Relaxed structures from a DFT study of a C vacancy near the interface of SiO2 on 4H-SiC(1-100)

They can include metastable forms and reference structures, such as a clean host or a free molecule. Learned potentials proposed many of the starting structures, and made any amorphous part.

A periodic cell (C159H8O138Si224, charge -2, net moment 2 μB), relaxed in HSE06:
529
Lattice="12.3112 10.0772 0 -12.3112 10.0772 0 -0.1149 0.7693 25.09" pbc="T T T"
C -7.714 7.197 0.146
Si -4.688 5.166 0.198
Si 4.516 5.292 0.231
C -4.545 7.077 0.188
H -9.286 10.048 0.191
H 3.026 10.008 0.206
Si -4.728 15.347 0.195
Si 4.516 15.361 0.18
C 1.459 17.271 0.208
Si 1.467 5.293 0.346
C 1.466 7.181 0.284
C 4.566 7.187 0.258
Si -1.62 15.241 0.315
Si 1.451 15.381 0.303
C -1.695 17.131 0.283
Si -1.574 5.145 0.389
C -1.578 7.038 0.404
C 7.623 7.043 0.421
Si -6.156 7.777 1.049
Si 6.152 7.732 1.147
Si -9.281 7.77 1.112
Si 6.082 12.755 1.148
Si 3.006 12.869 1.126
C -3.185 14.634 1.135
C -6.266 14.654 1.084
C 6.064 14.654 1.054
Si -0.113 17.84 1.107
Si -0.031 2.649 1.189
Si -3.145 2.686 1.241
Si 3.014 2.794 1.161
C -3.173 4.538 1.152
C -0.025 4.534 1.205
C 3.009 4.678 1.227
Si 9.088 7.722 1.17
Si -3.111 7.764 1.213
Si -0.045 7.761 1.22
Si 3.036 7.759 1.181
C -9.284 9.637 1.209
C -0.099 9.642 1.226
C 3.019 9.632 1.237
C 6.14 9.645 1.222
C 9.17 9.647 1.211
C -6.161 9.657 1.187
C -3.14 9.657 1.216
Si -0.049 12.745 1.163
Si -6.24 12.793 1.174
C -0.046 14.635 1.159
C 3.013 14.766 1.181
C -0.101 19.721 1.197
Si -3.162 12.805 1.253
Si -10.836 10.269 2.049
Si -7.737 10.287 2.045
Si 4.576 10.277 2.049
C 1.502 12.179 2.035
C 4.526 12.185 2.014
C -1.586 2.078 2.089
C 1.516 2.086 2.067
Si -4.669 10.279 2.118
Si -1.608 10.276 2.118
Si 1.478 10.282 2.06
Si 7.645 10.26 2.11
Si 10.693 10.253 2.105
C -7.779 12.181 2.056
C -4.712 12.171 2.118
C -1.593 12.168 2.086
C 7.615 12.165 2.086
Si -6.217 5.218 2.874
Si -3.15 5.213 2.929
Si 6.086 5.242 2.891
C -6.177 7.119 2.853
Si -3.159 15.317 2.902
Si -0.061 15.291 2.929
Si 3.022 15.336 2.942
C -0.065 17.19 2.899
C 3.033 17.224 2.907
Si -0.045 5.203 2.969
Si 3.025 5.258 2.981
C -3.124 7.111 2.963
C -0.047 7.104 2.976
C 3.018 7.143 2.973
C 6.075 7.131 2.968
C -3.122 17.203 2.979
Si -1.591 2.703 3.84
C -4.687 4.596 3.81
C -1.604 4.593 3.83
C 4.563 4.606 3.838
Si -4.668 7.741 3.819
Si 7.637 7.736 3.828
Si -7.728 7.756 3.777
Si 4.565 7.761 3.843
C -10.829 9.64 3.83
C -7.734 9.644 3.825
C 1.476 9.647 3.842
C 4.564 9.653 3.839
Si -7.763 12.801 3.848
Si -1.591 12.797 3.837
Si 1.489 12.796 3.814
Si 4.548 12.792 3.798
Si 7.631 12.783 3.834
C -4.687 14.682 3.816
C -1.605 14.68 3.817
C 1.486 14.685 3.833
C 4.565 14.685 3.804
Si -1.593 17.812 3.83
Si 1.479 17.828 3.796
Si 1.498 2.711 3.853
C 1.489 4.598 3.868
Si -1.585 7.738 3.851
Si 1.487 7.758 3.851
C -4.667 9.632 3.872
C -1.595 9.627 3.873
C 7.649 9.631 3.871
C 10.721 9.626 3.866
Si -4.692 12.802 3.877
Si -0.053 0.185 4.724
C -0.054 2.083 4.72
Si -9.282 10.263 4.714
Si -6.211 10.271 4.736
Si -3.125 10.267 4.746
Si -0.051 10.272 4.733
Si 3.024 10.273 4.713
Si 6.104 10.268 4.717
Si 9.185 10.26 4.738
C -3.127 12.163 4.729
C -0.05 12.168 4.715
C 3.019 12.17 4.704
C 6.089 12.164 4.696
C 9.18 12.16 4.724
C -9.273 12.16 4.771
C -6.25 12.166 4.793
Si -4.67 5.225 5.586
Si -1.596 5.229 5.602
Si 1.475 5.245 5.623
Si 4.568 5.246 5.597
C -7.729 7.124 5.569
C -4.658 7.115 5.594
C -1.585 7.119 5.623
C 1.483 7.136 5.632
C 4.564 7.137 5.626
C 7.657 7.132 5.614
Si -4.658 15.323 5.581
Si -1.587 15.311 5.587
Si 1.485 15.306 5.605
Si 4.57 15.304 5.578
C -1.573 17.198 5.614
C 1.489 17.198 5.59
Si -0.076 2.713 6.479
Si 2.969 2.756 6.544
C -3.127 4.596 6.485
C -0.068 4.602 6.504
C 3.019 4.637 6.5
Si -6.192 7.732 6.474
Si -3.12 7.744 6.495
Si -0.053 7.751 6.514
Si 3.032 7.753 6.508
Si 6.12 7.755 6.486
C -9.292 9.62 6.483
C -6.182 9.618 6.491
C -3.108 9.631 6.513
C -0.048 9.638 6.509
C 3.024 9.641 6.495
C 6.114 9.641 6.493
C 9.2 9.637 6.511
Si -3.095 12.793 6.489
Si -0.045 12.79 6.483
Si 3.024 12.787 6.47
Si 6.103 12.782 6.457
Si 9.184 12.784 6.49
C -6.195 14.71 6.469
C -3.114 14.68 6.482
C -0.057 14.677 6.497
C 3.034 14.676 6.491
C 6.101 14.67 6.464
Si -3.113 17.826 6.491
Si -0.046 17.819 6.496
Si 3.038 17.807 6.472
C -0.048 19.707 6.499
Si -6.169 12.835 6.577
C 4.569 12.159 7.327
C -1.591 2.09 7.396
C 1.431 2.074 7.36
Si -7.735 10.182 7.372
Si -10.829 10.26 7.372
Si -4.643 10.262 7.374
Si -1.571 10.272 7.403
Si 1.489 10.269 7.384
Si 4.572 10.265 7.358
Si 7.658 10.267 7.371
Si 10.735 10.268 7.394
C -4.614 12.152 7.362
C -1.562 12.169 7.401
C 1.482 12.162 7.362
C 7.643 12.16 7.352
C -6.175 7.105 8.243
Si -6.193 15.329 8.228
Si 6.11 15.294 8.229
Si -3.115 5.227 8.26
Si -0.065 5.229 8.281
Si 3.04 5.243 8.279
C -3.11 7.119 8.271
C -0.052 7.122 8.298
C 3.042 7.133 8.292
C 6.139 7.137 8.257
Si -3.107 15.311 8.255
Si -0.06 15.303 8.276
Si 3.039 15.294 8.276
C -3.104 17.203 8.271
C -0.045 17.194 8.284
C 3.048 17.185 8.263
Si -7.697 12.778 8.806
Si 1.474 2.696 9.111
C -4.666 4.592 9.092
C 1.476 4.589 9.14
C 4.602 4.601 9.119
Si -7.699 7.702 9.14
Si -4.645 7.742 9.148
Si 4.613 7.741 9.147
C -10.82 9.623 9.147
C -7.721 9.572 9.133
C -4.633 9.625 9.14
C 4.585 9.623 9.126
C 7.677 9.64 9.146
Si -4.643 12.784 9.112
Si 1.475 12.774 9.128
Si 4.58 12.779 9.077
Si 7.654 12.783 9.115
C -4.66 14.675 9.083
C 1.476 14.662 9.148
Si 1.503 17.815 9.145
Si -1.57 2.713 9.178
C -1.596 4.605 9.209
Si -1.591 7.749 9.187
Si 1.498 7.749 9.163
Si 7.673 7.756 9.15
C -1.559 9.639 9.183
C 1.488 9.634 9.165
C 10.752 9.638 9.174
Si -1.563 12.792 9.185
C -1.59 14.683 9.21
C 4.596 14.666 9.164
Si -1.585 17.825 9.18
C -9.225 12.117 9.798
C -6.228 12.136 9.865
C 3.04 12.122 9.912
Si -9.254 10.224 9.976
Si 3.05 10.227 10.013
Si -6.189 10.259 9.965
Si -3.1 10.273 10.043
Si 6.123 10.265 9.989
Si 9.214 10.275 10.042
C 6.101 12.146 9.95
C -3.117 12.155 10.017
C 9.188 12.157 10.014
C -0.022 2.095 10.097
Si -0.028 10.271 10.098
C -0.022 12.175 10.117
Si -0.027 20.345 10.078
Si -4.667 5.23 10.834
Si -4.663 15.313 10.822
Si 1.477 5.234 10.902
Si 4.645 5.21 10.935
C -7.648 7.095 10.928
C -4.635 7.128 10.932
C 1.511 7.125 10.936
C 4.665 7.11 10.925
C 7.682 7.135 10.931
Si 1.473 15.307 10.913
C 1.513 17.198 10.923
Si -1.599 5.255 11.011
C -1.606 7.15 10.994
Si -1.599 15.332 11.014
Si 4.641 15.285 10.975
C -1.601 17.226 10.988
Si -9.246 12.774 11.516
Si -6.259 12.751 11.624
Si 3.026 12.767 11.608
C 3.037 4.584 11.701
C -6.173 9.673 11.733
Si 6.067 12.748 11.699
C 3.024 14.656 11.734
C -3.193 4.561 11.77
Si 3.11 7.691 11.769
Si -6.139 7.801 11.821
Si -0.035 7.759 11.812
Si 6.178 7.802 11.827
C -9.235 9.565 11.761
C 3.075 9.564 11.795
C -3.09 9.694 11.833
C 6.139 9.677 11.753
C 9.227 9.697 11.832
Si -3.105 12.761 11.779
Si 9.211 12.76 11.781
C -6.11 14.62 11.808
C -3.197 14.639 11.768
C 6.206 14.62 11.845
Si -0.032 17.837 11.801
Si 3.106 17.769 11.755
Si -0.009 2.75 11.9
C -0.047 4.645 11.913
Si -3.142 7.819 11.867
C -0.013 9.623 11.9
Si -0.016 12.824 11.933
C -0.052 14.722 11.931
Si -3.136 17.897 11.864
C -0.015 19.701 11.877
C -7.791 12.165 12.52
C 1.635 2.051 12.586
Si -7.718 10.281 12.607
Si -4.671 10.332 12.642
Si 4.595 10.277 12.644
C -4.726 12.196 12.581
C 4.514 12.167 12.574
C 7.605 12.196 12.622
C -1.569 2.088 12.7
Si -10.728 10.223 12.661
Si 1.582 10.204 12.722
Si 7.652 10.329 12.659
C 1.615 12.116 12.67
C -1.586 12.162 12.715
Si -1.548 10.289 12.796
Si 10.771 10.294 12.787
O -3.613 4.941 13.122
O -3.633 15.007 13.118
O 3.277 6.92 13.222
O 3.269 17 13.21
O -0.079 7.091 13.308
O -0.075 17.179 13.302
Si 2.997 5.324 13.412
Si 2.981 15.411 13.433
O -5.927 7.518 13.453
O 6.396 7.508 13.454
O -3.344 7.572 13.497
Si -5.179 14.513 13.478
Si 7.16 14.518 13.5
O -3.331 17.642 13.493
Si 0.09 5.497 13.599
Si 0.076 15.587 13.617
H -1.635 2.48 13.724
H -1.658 12.553 13.738
O -5.038 12.898 13.817
O 2.146 2.527 13.861
O 2.135 12.606 13.94
O 7.318 12.909 13.859
H -7.68 9.849 14.018
H 4.643 9.832 14.05
Si -8.528 12.853 14.057
Si 3.777 12.862 14.109
O 1.575 5.232 14.158
O -10.538 9.741 14.199
O -4.707 9.74 14.163
O 1.794 9.676 14.246
O 7.619 9.726 14.173
O 1.561 15.325 14.182
O 4.019 4.396 14.269
Si -4.653 8.114 14.324
Si 7.67 8.1 14.329
O 4.007 14.489 14.297
O -1.462 9.829 14.369
O 10.853 9.848 14.364
O -5.653 5.123 14.835
O -0.897 5.081 14.801
O -5.677 15.191 14.816
O -0.917 15.188 14.825
O -8.086 12.164 15.424
O 4.251 12.175 15.461
Si -10.492 9.015 15.641
Si 1.828 8.988 15.72
O 2.848 17.831 15.717
O 2.827 7.709 15.879
O -4.631 7.848 15.918
O 7.695 7.831 15.918
Si -1.08 9.41 15.894
O 0.297 18.622 15.93
Si -1.081 19.483 15.885
O 0.285 8.535 15.974
O -1.231 3.079 16.417
Si -0.921 4.666 16.364
O -7.172 6.424 16.438
O -1.234 13.165 16.43
Si -0.936 14.755 16.386
Si -6.153 15.242 16.358
Si 6.161 15.245 16.366
O 5.143 6.419 16.454
O -2.311 8.661 16.59
O -2.276 18.673 16.564
O -9.968 10.097 16.736
Si -8.264 7.539 16.8
O 2.35 10.098 16.788
O -0.773 10.694 16.802
O 11.521 10.677 16.825
Si 4.088 7.541 16.922
Si -8.064 12.916 16.861
Si 4.25 12.923 16.897
O -6.778 13.859 16.914
O 5.53 13.881 16.947
O 2.999 3.844 17.046
O -7.622 9.036 17.041
O 0.502 4.905 17.133
O -2.122 5.435 17.095
O 4.706 9.062 17.056
O 2.998 13.933 17.053
O 0.502 14.996 17.128
O -4.815 5.255 17.219
Si -3.758 8.347 17.232
Si 8.576 8.343 17.226
O -4.804 15.313 17.187
O -2.125 15.487 17.167
Si -0.565 2.033 17.456
Si -0.566 12.113 17.462
O 0.995 2.401 17.672
Si -8.65 10.15 17.691
Si 3.681 10.156 17.743
O 0.986 12.492 17.688
Si 1.594 3.901 17.819
Si 1.588 13.99 17.816
O 7.955 9.676 17.927
O -8.067 11.65 17.875
O 4.245 11.671 17.91
Si -3.457 5.525 18.003
O -4.464 9.621 17.987
Si -3.489 15.591 18.037
O 3.331 17.2 18.195
O -3.592 7.131 18.319
O -3.605 17.204 18.322
O 3.536 7.146 18.384
O -1.205 2.227 18.914
O -1.222 12.243 18.921
O -3.37 4.395 19.163
O -9.009 9.593 19.17
O 3.352 9.636 19.225
O -3.463 14.439 19.19
O 1.908 4.293 19.349
O 1.893 14.382 19.347
Si -8.802 8.019 19.535
Si -4.193 10.183 19.521
Si 8.168 10.215 19.492
O -2.618 9.776 19.63
O 9.764 9.834 19.61
Si 3.653 8.099 19.724
O 8.031 11.894 19.741
O -4.361 11.825 19.776
O -7.283 7.793 20.011
O -0.098 18.448 19.984
O 5.097 7.981 20.339
O -0.422 8.251 20.318
Si -3.753 13.299 20.346
Si 8.647 13.333 20.318
O 7.14 9.39 20.401
Si -0.938 2.217 20.515
O -5.163 9.306 20.529
Si -0.99 12.285 20.525
Si -1.302 19.447 20.533
O 2.308 7.712 20.563
O 2.398 17.642 20.583
Si -1.509 9.393 20.745
Si 1.26 14.471 20.832
Si 1.308 4.39 20.851
O 0.513 15.912 20.933
O 0.257 3.175 21.005
O 0.562 5.825 20.975
O 11.706 10.78 20.973
O 0.21 13.253 20.988
Si 0.829 17.508 20.959
O -2.312 2.825 21.103
Si 0.807 7.43 21.056
Si -6.107 8.073 21.073
O -0.711 10.777 21.055
O -2.374 12.875 21.086
O 6.873 6.475 21.223
O -5.316 6.675 21.291
Si 6.518 8.111 21.39
O 7.86 14.255 21.444
O -4.579 14.1 21.492
O -1.922 18.562 21.666
O -2.489 8.93 21.94
O 2.455 14.255 21.936
O 2.488 4.174 21.968
Si -4.45 5.63 22.189
Si -4.545 15.605 22.185
O -3.041 16.267 22.287
O -3.017 6.415 22.383
O -6.861 8.354 22.471
O 7.9 8.379 22.46
O 0.673 18.034 22.476
O 0.674 7.908 22.586
O 5.483 8.225 22.684
Si -2.956 17.87 22.669
Si -2.872 7.887 23.08
O -9.376 9.03 23.139
O 2.943 8.992 23.222
Si 2.75 4.526 23.529
Si 2.734 14.599 23.492
Si -7.836 8.94 23.602
Si 1.396 18.895 23.618
O -4.963 5.451 23.728
Si 1.414 8.797 23.695
Si 4.493 8.888 23.698
O -11.576 10.316 23.695
O 0.739 10.297 23.725
O -7.325 10.491 23.746
O 4.079 5.437 23.812
O 4.957 10.47 23.79
O -4.999 15.497 23.754
O 4.085 15.503 23.763
O 1.446 5.415 23.94
O -4.267 8.234 23.904
O -1.845 10.945 23.932
O 7.633 10.941 23.908
O -4.679 10.974 23.9
O 10.473 10.957 23.902
O 1.445 15.507 23.897
H -1.641 15.545 24.014
O -2.063 18.239 24.007
H -1.631 5.501 24.069
O -1.627 8.116 24.093
Si -0.358 1.051 24.577
O 2.852 3.274 24.605
Si -0.353 11.11 24.597
Si 6.163 11.148 24.605
Si -6.151 11.206 24.589
Si -3.263 11.291 24.644
Si 9.049 11.258 24.636
O 2.838 13.355 24.569
O -0.104 2.665 24.796
O -0.12 12.728 24.787
O -6.38 12.802 24.796
O 5.952 12.771 24.777
O 9.062 12.889 24.838
O -3.269 12.902 24.858
